Relaxed structures: bilayer Sb2S2O

The layers stand free in vacuum.

One layer alone (4 O, 8 S and 8 Sb atoms), relaxed in r2SCAN+rVV10:
20
Lattice="8.1524 0.0005 0 -4.0828 10.2145 0 0 0 25.92" pbc="T T F"
S 1.938 5.786 13.98
S -1.964 5.851 14.15
Sb 0.038 7.423 14.193
Sb 4.109 7.921 14.277
S -2.155 9.656 14.67
S 2.144 9.665 14.654
Sb 4.075 2.285 14.987
Sb -0.005 2.229 15.101
O 2.048 2.82 15.39
O 6.092 2.736 15.601
O 4.091 4.174 15.692
O -0.017 4.091 15.902
Sb 2.035 4.68 16.193
Sb 6.107 4.625 16.307
S 0.103 7.468 16.626
S 3.956 7.459 16.641
Sb 1.993 9.203 17.018
S 3.994 1.061 17.146
Sb -2.089 9.704 17.103
S 0.093 1.125 17.315
